Relaxed surfaces of ZrMoP (P-62m)

Miller indices refer to the conventional cell with roughly a = 6.9 Å, c = 3.4 Å. A slab's termination, or an adsorbate's site, needn't be the most stable one. Unless it was free, the lattice is the bulk crystal's, which may come from another functional.

A (11-21) slab (9 Mo, 9 P and 9 Zr atoms), relaxed in RPBE with the first 15 atoms held:
27
Lattice="7.7971 0 0 -1.5812 7.6351 0 0 0 21.1532" pbc="T T F"
P 5.402 3.365 6.275
P 2.199 5.972 6.275
Zr 4.115 0.999 6.596
Zr 0.144 4.232 6.596
Mo 7.039 1.424 6.988
Zr 4.924 6.048 7
Mo -0.033 7.181 6.988
P 1.608 1.976 7.226
Mo 3.132 3.847 7.481
P 5.443 0.301 8.711
P -0.809 5.391 8.711
Zr 5.617 3.028 8.947
Zr 1.826 6.114 8.947
Mo 3.103 1.405 9.33
Mo 0.747 3.323 9.33
Zr 0.295 0.363 9.506
P 3.104 3.812 9.888
Mo 4.664 5.728 9.885
Zr 5.02 0.349 11.298
Zr -0.677 4.986 11.298
P 6.997 2.212 11.435
P 0.747 7.3 11.435
Zr 1.89 2.321 11.738
Mo 4.654 3.305 11.665
Mo 2.293 5.227 11.665
Mo 6.126 7.525 12.231
P 4.606 5.658 12.431

A (11-21) slab (9 Mo, 9 P and 9 Zr atoms), relaxed in RPBE with the first 14 atoms held:
27
Lattice="7.7971 0 0 -1.5812 7.6351 0 0 0 21.1532" pbc="T T F"
P 4.595 5.644 6.187
Mo 6.116 7.512 6.425
Zr 1.871 2.298 6.906
Mo 4.653 3.287 6.96
Mo 2.275 5.223 6.96
P 6.99 2.198 7.226
P 0.735 7.291 7.226
Zr 5.015 0.338 7.353
Zr -0.686 4.979 7.353
P 3.09 3.795 8.711
Mo 4.648 5.709 8.717
Zr 0.281 0.345 9.183
Mo 3.103 1.405 9.324
Mo 0.747 3.323 9.324
Zr 5.653 2.918 9.626
Zr 1.711 6.128 9.626
P 5.477 0.241 9.944
P -0.875 5.412 9.944
Mo 3.125 3.839 11.164
P 1.609 1.977 11.471
Mo 7.041 1.405 11.671
Zr 4.903 6.022 11.659
Mo -0.052 7.179 11.671
Zr 4.11 0.982 12.03
Zr 0.128 4.224 12.03
P 5.394 3.334 12.323
P 2.17 5.958 12.323

A (11-21) slab with O added as an adsorbate (9 Mo, 1 O, 9 P and 9 Zr atoms), relaxed in RPBE with the first 15 atoms held:
28
Lattice="7.7971 0 0 -1.5812 7.6351 0 0 0 21.1532" pbc="T T F"
P 5.402 3.365 6.275
P 2.199 5.972 6.275
Zr 4.115 0.999 6.596
Zr 0.144 4.232 6.596
Mo 7.039 1.424 6.988
Zr 4.924 6.048 7
Mo -0.033 7.181 6.988
P 1.608 1.976 7.226
Mo 3.132 3.847 7.481
P 5.443 0.301 8.711
P -0.809 5.391 8.711
Zr 5.617 3.028 8.947
Zr 1.826 6.114 8.947
Mo 3.103 1.405 9.33
Mo 0.747 3.323 9.33
Zr 0.298 0.378 9.5
Mo 4.668 5.738 9.842
P 3.105 3.793 9.885
Zr 4.993 0.348 11.307
P 6.923 2.165 11.295
P 0.742 7.381 11.328
Zr -0.577 4.924 11.419
Mo 4.665 3.367 11.629
Mo 2.395 5.192 11.738
Zr 1.72 2.463 11.892
Mo 6.182 7.591 12.23
P 4.679 5.737 12.398
O 0.92 4.234 12.772

A (11-21) slab with O added as an adsorbate (9 Mo, 1 O, 9 P and 9 Zr atoms), relaxed in RPBE with the first 14 atoms held:
28
Lattice="7.7971 0 0 -1.5812 7.6351 0 0 0 21.1532" pbc="T T F"
P 4.595 5.644 6.187
Mo 6.116 7.512 6.425
Zr 1.871 2.298 6.906
Mo 4.653 3.287 6.96
Mo 2.275 5.223 6.96
P 6.99 2.198 7.226
P 0.735 7.291 7.226
Zr 5.015 0.338 7.353
Zr -0.686 4.979 7.353
P 3.09 3.795 8.711
Mo 4.648 5.709 8.717
Zr 0.281 0.345 9.183
Mo 3.103 1.405 9.324
Mo 0.747 3.323 9.324
Zr 5.634 2.942 9.608
Zr 1.738 6.114 9.608
P 5.484 0.263 9.945
P -0.854 5.423 9.945
Mo 3.112 3.823 11.16
P 1.609 1.977 11.349
Zr 4.91 6.031 11.65
Mo 7.029 1.395 11.731
Mo -0.059 7.165 11.731
Zr 4.079 1.017 12.018
Zr 0.168 4.201 12.018
P 5.41 3.335 12.322
P 2.169 5.974 12.322
O 6.013 7.385 12.821

A (11-21) slab with O added as an adsorbate (9 Mo, 1 O, 9 P and 9 Zr atoms), relaxed in RPBE with the first 15 atoms held:
28
Lattice="7.7971 0 0 -1.5812 7.6351 0 0 0 21.1532" pbc="T T F"
P 5.402 3.365 6.275
P 2.199 5.972 6.275
Zr 4.115 0.999 6.596
Zr 0.144 4.232 6.596
Mo 7.039 1.424 6.988
Zr 4.924 6.048 7
Mo -0.033 7.181 6.988
P 1.608 1.976 7.226
Mo 3.132 3.847 7.481
P 5.443 0.301 8.711
P -0.809 5.391 8.711
Zr 5.617 3.028 8.947
Zr 1.826 6.114 8.947
Mo 3.103 1.405 9.33
Mo 0.747 3.323 9.33
Zr 0.315 0.386 9.502
P 3.077 3.78 9.9
Mo 4.65 5.712 9.865
P 6.978 2.254 11.232
P 0.792 7.29 11.232
Zr 5.054 0.37 11.322
Zr -0.663 5.024 11.322
Mo 4.644 3.391 11.69
Mo 2.379 5.235 11.69
Zr 1.885 2.316 11.97
Mo 0.096 0.118 12.424
P 4.722 5.801 12.399
O 1.028 1.263 13.568

A (11-21) slab with S added as an adsorbate (9 Mo, 9 P, 1 S and 9 Zr atoms), relaxed in RPBE with the first 14 atoms held:
28
Lattice="7.7971 0 0 -1.5812 7.6351 0 0 0 21.1532" pbc="T T F"
P 4.595 5.644 6.187
Mo 6.116 7.512 6.425
Zr 1.871 2.298 6.906
Mo 4.653 3.287 6.96
Mo 2.275 5.223 6.96
P 6.99 2.198 7.226
P 0.735 7.291 7.226
Zr 5.015 0.338 7.353
Zr -0.686 4.979 7.353
P 3.09 3.795 8.711
Mo 4.648 5.709 8.717
Zr 0.281 0.345 9.183
Mo 3.103 1.405 9.324
Mo 0.747 3.323 9.324
Zr 5.631 2.951 9.599
Zr 1.747 6.113 9.599
P 5.496 0.265 9.956
P -0.856 5.436 9.955
Mo 3.109 3.818 11.165
P 1.597 1.962 11.357
Mo 7.016 1.465 11.727
Zr 4.887 6.002 11.653
Mo 0.012 7.168 11.727
Zr 4.091 0.985 12.036
Zr 0.135 4.206 12.035
P 5.365 3.341 12.306
P 2.183 5.931 12.306
S 6.065 7.449 13.402

A (11-21) slab with S added as an adsorbate (9 Mo, 9 P, 1 S and 9 Zr atoms), relaxed in RPBE with the first 15 atoms held:
28
Lattice="7.7971 0 0 -1.5812 7.6351 0 0 0 21.1532" pbc="T T F"
P 5.402 3.365 6.275
P 2.199 5.972 6.275
Zr 4.115 0.999 6.596
Zr 0.144 4.232 6.596
Mo 7.039 1.424 6.988
Zr 4.924 6.048 7
Mo -0.033 7.181 6.988
P 1.608 1.976 7.226
Mo 3.132 3.847 7.481
P 5.443 0.301 8.711
P -0.809 5.391 8.711
Zr 5.617 3.028 8.947
Zr 1.826 6.114 8.947
Mo 3.103 1.405 9.33
Mo 0.747 3.323 9.33
Zr 0.296 0.364 9.51
P 3.088 3.793 9.914
Mo 4.647 5.708 9.874
Zr 5.022 0.378 11.299
Zr -0.65 4.995 11.298
P 6.962 2.258 11.364
P 0.799 7.274 11.364
Zr 1.82 2.234 11.806
Mo 4.626 3.327 11.753
Mo 2.319 5.203 11.754
Mo 6.175 7.585 12.229
P 4.685 5.756 12.364
S 2.929 3.597 13.543
